Relaxed structures: Pm-3m SrMg(100) on Fm-3m LiF(100)

4 cells of SrMg(100) on 9 of LiF(100), with [001] along [011]; the film is strained by +0.7% and +0.7% in the plane and −1.0% along its normal. The learned potential PET-MAD placed the film on the substrate, for up to three pairs of terminations. DFT then relaxed up to 6 Å on each side of the interface, with the rest of the substrate held and the rest of the film rigid, and the same atoms of each slab alone.

The interface (81 F, 81 Li, 12 Mg and 12 Sr atoms), relaxed in r2SCAN+rVV10:
186
Lattice="8.4139 0 0 0 8.4139 0 0 0 43.2" pbc="T T F"
F 1.407 1.402 7.112
F 4.212 1.402 7.112
F 7.016 1.402 7.112
F 1.407 4.207 7.112
F 4.212 4.207 7.112
F 7.016 4.207 7.112
F 1.407 7.011 7.112
F 4.212 7.011 7.112
F 7.016 7.011 7.112
Li 0.002 2.803 7.195
Li 2.806 2.803 7.195
Li 5.611 2.803 7.195
Li 0.002 5.607 7.195
Li 2.806 5.607 7.195
Li 5.611 5.607 7.195
Li 0.002 8.412 7.195
Li 2.806 8.412 7.195
Li 5.611 8.412 7.195
F 0.003 -0.001 9.139
F 2.807 -0.001 9.139
F 5.612 -0.001 9.139
Li 1.407 1.404 9.128
Li 4.211 1.404 9.128
Li 7.016 1.404 9.128
F 0.003 2.804 9.139
F 2.807 2.804 9.139
F 5.612 2.804 9.139
Li 1.407 4.209 9.128
Li 4.211 4.209 9.128
Li 7.016 4.209 9.128
F 0.003 5.609 9.139
F 2.807 5.609 9.139
F 5.612 5.609 9.139
Li 1.407 7.013 9.128
Li 4.211 7.013 9.128
Li 7.016 7.013 9.128
Li 0 0 11.128
Li 2.805 0 11.128
Li 5.609 0 11.128
F 1.402 1.402 11.128
F 4.207 1.402 11.128
F 7.012 1.402 11.128
Li 0 2.805 11.128
Li 2.805 2.805 11.128
Li 5.609 2.805 11.128
F 1.402 4.207 11.128
F 4.207 4.207 11.128
F 7.012 4.207 11.128
Li 0 5.609 11.128
Li 2.805 5.609 11.128
Li 5.609 5.609 11.128
F 1.402 7.012 11.128
F 4.207 7.012 11.128
F 7.012 7.012 11.128
F 0 0 13.111
F 2.805 0 13.111
F 5.609 0 13.111
Li 1.402 1.402 13.111
Li 4.207 1.402 13.111
Li 7.012 1.402 13.111
F 0 2.805 13.111
F 2.805 2.805 13.111
F 5.609 2.805 13.111
Li 1.402 4.207 13.111
Li 4.207 4.207 13.111
Li 7.012 4.207 13.111
F 0 5.609 13.111
F 2.805 5.609 13.111
F 5.609 5.609 13.111
Li 1.402 7.012 13.111
Li 4.207 7.012 13.111
Li 7.012 7.012 13.111
Li 0 0 15.094
Li 2.805 0 15.094
Li 5.609 0 15.094
F 1.402 1.402 15.094
F 4.207 1.402 15.094
F 7.012 1.402 15.094
Li 0 2.805 15.094
Li 2.805 2.805 15.094
Li 5.609 2.805 15.094
F 1.402 4.207 15.094
F 4.207 4.207 15.094
F 7.012 4.207 15.094
Li 0 5.609 15.094
Li 2.805 5.609 15.094
Li 5.609 5.609 15.094
F 1.402 7.012 15.094
F 4.207 7.012 15.094
F 7.012 7.012 15.094
F 0 0 17.077
F 2.805 0 17.077
F 5.609 0 17.077
Li 1.402 1.402 17.077
Li 4.207 1.402 17.077
Li 7.012 1.402 17.077
F 0 2.805 17.077
F 2.805 2.805 17.077
F 5.609 2.805 17.077
Li 1.402 4.207 17.077
Li 4.207 4.207 17.077
Li 7.012 4.207 17.077
F 0 5.609 17.077
F 2.805 5.609 17.077
F 5.609 5.609 17.077
Li 1.402 7.012 17.077
Li 4.207 7.012 17.077
Li 7.012 7.012 17.077
Li 0.013 0 19.056
Li 2.805 0 19.077
Li 5.596 0.001 19.056
F 1.413 1.414 19.069
F 4.196 1.414 19.069
F 7.011 1.413 19.054
Li 0.011 2.811 19.069
Li 2.806 2.808 19.084
Li 5.601 2.812 19.07
F 1.416 4.206 19.081
F 4.194 4.206 19.081
F 7.012 4.206 19.069
Li 0.011 5.602 19.067
Li 2.805 5.604 19.083
Li 5.6 5.603 19.068
F 1.414 7 19.067
F 4.196 7 19.067
F 7.012 7.002 19.053
F 0.01 0.001 20.988
F 5.599 0.001 20.989
Li 7.011 1.406 21.005
F 0.021 5.594 21.048
F 5.588 5.594 21.049
Li 7.012 7.008 21.001
F 2.805 0 21.05
Li 1.413 1.411 21.077
Li 4.197 1.41 21.078
F 0.021 2.819 21.054
F 2.805 2.83 21.143
F 5.588 2.819 21.055
Li 1.412 4.205 21.084
Li 4.197 4.205 21.082
Li 7.012 4.207 21.06
F 2.805 5.581 21.139
Li 1.412 7.002 21.071
Li 4.198 7.002 21.072
F 7.012 1.38 22.924
F 7.013 7.034 22.915
Li 5.645 8.411 22.889
Li 8.378 8.412 22.887
Li 5.66 2.758 23.015
Li 8.363 2.758 23.013
F 7.012 4.21 23.016
Li 5.66 5.659 23.004
Li 8.366 5.66 23.001
F 1.373 7.039 23.037
F 4.237 7.039 23.04
Li 2.803 8.409 23.004
F 1.371 1.369 23.05
F 4.238 1.369 23.053
Li 2.804 2.737 23.216
Li 2.804 5.676 23.192
F 1.34 4.212 23.348
F 4.27 4.211 23.355
Sr 0.753 4.249 26.11
Sr 4.84 4.247 26.104
Sr 0.721 0.053 26.295
Sr 4.869 0.051 26.291
Mg 2.797 2.19 28.241
Mg 7.002 2.208 28.201
Mg 2.798 6.317 28.237
Mg 7.001 6.3 28.197
Sr 0.682 0.046 30.247
Sr 4.909 0.046 30.247
Sr 0.687 4.254 30.258
Sr 4.904 4.254 30.259
Mg 2.796 2.149 32.242
Mg 7.003 2.149 32.242
Mg 2.796 6.356 32.242
Mg 7.003 6.356 32.242
Sr 0.688 0.043 34.316
Sr 4.895 0.043 34.316
Sr 0.688 4.25 34.316
Sr 4.895 4.25 34.316
Mg 2.792 2.146 36.331
Mg 6.998 2.146 36.331
Mg 2.792 6.353 36.331
Mg 6.998 6.353 36.331

The strained slab of Pm-3m SrMg(100) alone (12 Mg and 12 Sr atoms), relaxed in r2SCAN+rVV10:
24
Lattice="8.4139 0 0 0 8.4139 0 0 0 24" pbc="T T F"
Sr 0.687 0.051 6.884
Sr 4.899 0.05 6.884
Sr 0.69 4.259 6.886
Sr 4.898 4.258 6.887
Mg 7.002 2.145 8.948
Mg 7.002 6.364 8.949
Mg 2.795 2.142 8.951
Mg 2.796 6.369 8.951
Sr 0.69 0.047 10.986
Sr 4.9 0.048 10.985
Sr 0.691 4.255 10.98
Sr 4.898 4.254 10.981
Mg 2.795 2.15 13.028
Mg 7.002 2.15 13.028
Mg 2.795 6.357 13.028
Mg 7.002 6.357 13.028
Sr 0.688 0.043 15.101
Sr 4.895 0.043 15.101
Sr 0.688 4.25 15.101
Sr 4.895 4.25 15.101
Mg 2.791 2.146 17.116
Mg 6.998 2.146 17.116
Mg 2.791 6.353 17.116
Mg 6.998 6.353 17.116

The interface (81 F, 81 Li, 12 Mg and 12 Sr atoms), relaxed in r2SCAN+rVV10:
186
Lattice="8.4139 0 0 0 8.4139 0 0 0 43.2" pbc="T T F"
F 1.407 1.402 7.181
F 4.212 1.402 7.181
F 7.016 1.402 7.181
F 1.407 4.207 7.181
F 4.212 4.207 7.181
F 7.016 4.207 7.181
F 1.407 7.011 7.181
F 4.212 7.011 7.181
F 7.016 7.011 7.181
Li 0.002 2.803 7.264
Li 2.806 2.803 7.264
Li 5.611 2.803 7.264
Li 0.002 5.607 7.264
Li 2.806 5.607 7.264
Li 5.611 5.607 7.264
Li 0.002 8.412 7.264
Li 2.806 8.412 7.264
Li 5.611 8.412 7.264
F 0.003 -0.001 9.208
F 2.807 -0.001 9.208
F 5.612 -0.001 9.208
Li 1.407 1.404 9.197
Li 4.211 1.404 9.197
Li 7.016 1.404 9.197
F 0.003 2.804 9.208
F 2.807 2.804 9.208
F 5.612 2.804 9.208
Li 1.407 4.209 9.197
Li 4.211 4.209 9.197
Li 7.016 4.209 9.197
F 0.003 5.609 9.208
F 2.807 5.609 9.208
F 5.612 5.609 9.208
Li 1.407 7.013 9.197
Li 4.211 7.013 9.197
Li 7.016 7.013 9.197
Li 0 0 11.197
Li 2.805 0 11.197
Li 5.609 0 11.197
F 1.402 1.402 11.197
F 4.207 1.402 11.197
F 7.012 1.402 11.197
Li 0 2.805 11.197
Li 2.805 2.805 11.197
Li 5.609 2.805 11.197
F 1.402 4.207 11.197
F 4.207 4.207 11.197
F 7.012 4.207 11.197
Li 0 5.609 11.197
Li 2.805 5.609 11.197
Li 5.609 5.609 11.197
F 1.402 7.012 11.197
F 4.207 7.012 11.197
F 7.012 7.012 11.197
F 0 0 13.18
F 2.805 0 13.18
F 5.609 0 13.18
Li 1.402 1.402 13.18
Li 4.207 1.402 13.18
Li 7.012 1.402 13.18
F 0 2.805 13.18
F 2.805 2.805 13.18
F 5.609 2.805 13.18
Li 1.402 4.207 13.18
Li 4.207 4.207 13.18
Li 7.012 4.207 13.18
F 0 5.609 13.18
F 2.805 5.609 13.18
F 5.609 5.609 13.18
Li 1.402 7.012 13.18
Li 4.207 7.012 13.18
Li 7.012 7.012 13.18
Li 0 0 15.163
Li 2.805 0 15.163
Li 5.609 0 15.163
F 1.402 1.402 15.163
F 4.207 1.402 15.163
F 7.012 1.402 15.163
Li 0 2.805 15.163
Li 2.805 2.805 15.163
Li 5.609 2.805 15.163
F 1.402 4.207 15.163
F 4.207 4.207 15.163
F 7.012 4.207 15.163
Li 0 5.609 15.163
Li 2.805 5.609 15.163
Li 5.609 5.609 15.163
F 1.402 7.012 15.163
F 4.207 7.012 15.163
F 7.012 7.012 15.163
F 0 0 17.146
F 2.805 0 17.146
F 5.609 0 17.146
Li 1.402 1.402 17.146
Li 4.207 1.402 17.146
Li 7.012 1.402 17.146
F 0 2.805 17.146
F 2.805 2.805 17.146
F 5.609 2.805 17.146
Li 1.402 4.207 17.146
Li 4.207 4.207 17.146
Li 7.012 4.207 17.146
F 0 5.609 17.146
F 2.805 5.609 17.146
F 5.609 5.609 17.146
Li 1.402 7.012 17.146
Li 4.207 7.012 17.146
Li 7.012 7.012 17.146
Li 0.001 0.001 19.139
Li 2.808 0.001 19.128
Li 5.605 0.001 19.142
F 1.409 1.394 19.144
F 4.198 1.395 19.147
F 7.015 1.395 19.14
Li 0.003 2.803 19.14
Li 2.806 2.801 19.141
Li 5.606 2.801 19.141
F 1.409 4.208 19.141
F 4.199 4.208 19.139
F 7.014 4.207 19.135
Li 0.002 5.611 19.14
Li 2.806 5.612 19.14
Li 5.606 5.615 19.14
F 1.41 7.02 19.145
F 4.198 7.019 19.147
F 7.015 7.019 19.14
F 5.587 0 21.14
Li 1.41 1.399 21.137
Li 7.007 1.399 21.137
F 0.014 2.793 21.119
F 5.604 2.799 21.107
Li 1.41 4.207 21.139
Li 4.207 4.207 21.134
Li 7.006 4.207 21.111
F 0.014 5.622 21.119
F 5.603 5.618 21.108
Li 1.409 7.017 21.133
Li 7.007 7.018 21.138
F 0.038 0 21.166
Li 4.205 1.398 21.165
F 2.799 2.776 21.151
F 2.8 5.641 21.154
Li 4.205 7.018 21.16
F 2.792 8.413 21.235
F 7.013 1.419 23.058
Li 5.643 2.839 23.093
Li 8.368 2.852 23.079
F 1.39 4.207 23.063
F 4.227 4.208 23.053
F 7.011 4.208 23.083
Li 5.645 5.575 23.092
Li 8.368 5.563 23.079
F 7.012 6.997 23.06
Li 5.682 0.004 23.185
Li 8.314 0.002 23.176
F 4.237 1.433 23.246
Li 2.827 2.89 23.176
Li 2.823 5.524 23.173
Li 2.853 0.005 23.325
F 4.238 6.981 23.269
F 1.361 1.446 23.391
F 1.359 6.968 23.394
Mg 1.263 1.57 25.599
Mg 1.258 6.846 25.596
Mg 4.401 6.842 25.739
Mg 4.408 1.587 25.765
Sr 7.005 4.208 27.327
Sr 7.045 0 27.667
Sr 2.769 4.211 27.671
Sr 2.735 8.411 28.149
Mg 5.029 2.234 29.719
Mg 5.03 6.181 29.724
Mg 0.534 2.258 29.773
Mg 0.533 6.157 29.775
Sr 2.779 0.001 31.816
Sr 6.986 0.001 31.816
Sr 2.779 4.208 31.816
Sr 6.986 4.208 31.816
Mg 0.672 2.1 33.866
Mg 4.879 2.1 33.866
Mg 0.672 6.307 33.866
Mg 4.879 6.307 33.866
Sr 2.774 4.206 35.928
Sr 6.981 4.206 35.928
Sr 2.774 8.413 35.928
Sr 6.981 8.413 35.928

The strained slab of Pm-3m SrMg(100) alone (12 Mg and 12 Sr atoms), relaxed in r2SCAN+rVV10:
24
Lattice="8.4139 0 0 0 8.4139 0 0 0 24" pbc="T T F"
Mg 1.184 1.628 6.937
Mg 4.444 1.628 6.937
Mg 1.185 6.786 6.941
Mg 4.443 6.786 6.941
Sr 7.021 4.207 8.58
Sr 7.021 0.001 8.925
Sr 2.814 4.206 8.923
Sr 2.814 0.004 9.358
Mg 0.59 6.187 10.949
Mg 5.039 6.188 10.949
Mg 0.586 2.229 10.951
Mg 5.043 2.228 10.951
Sr 2.815 0.001 13.022
Sr 7.022 0.001 13.022
Sr 2.815 4.208 13.022
Sr 7.022 4.208 13.022
Mg 0.708 2.1 15.072
Mg 4.915 2.1 15.072
Mg 0.708 6.307 15.072
Mg 4.915 6.307 15.072
Sr 2.81 0 17.134
Sr 7.017 0 17.134
Sr 2.81 4.207 17.134
Sr 7.017 4.207 17.134
